Relaxed surfaces of Sr3Zn4 (Immm)

Miller indices refer to the conventional cell with roughly a = 4.5 Å, b = 4.6 Å, c = 19.4 Å. A slab's termination, or an adsorbate's site, needn't be the most stable one. Unless it was free, the lattice is the bulk crystal's, which may come from another functional.

A (001) slab (6 Sr and 8 Zn atoms), relaxed in r2SCAN:
14
Lattice="4.5564 0 0 0 4.4633 0 0 0 32.5554" pbc="T T F"
Sr 0 2.232 7.692
Zn 2.278 0 8.81
Zn 0 0 10.028
Sr 2.278 2.232 11.323
Zn 0 0 12.58
Zn 2.278 0 13.896
Sr 0 2.232 14.945
Sr 2.278 0 17.61
Zn 0 2.232 18.659
Zn 2.278 2.232 19.975
Sr 0 0 21.232
Zn 2.278 2.232 22.527
Zn 0 2.232 23.745
Sr 2.278 0 24.863
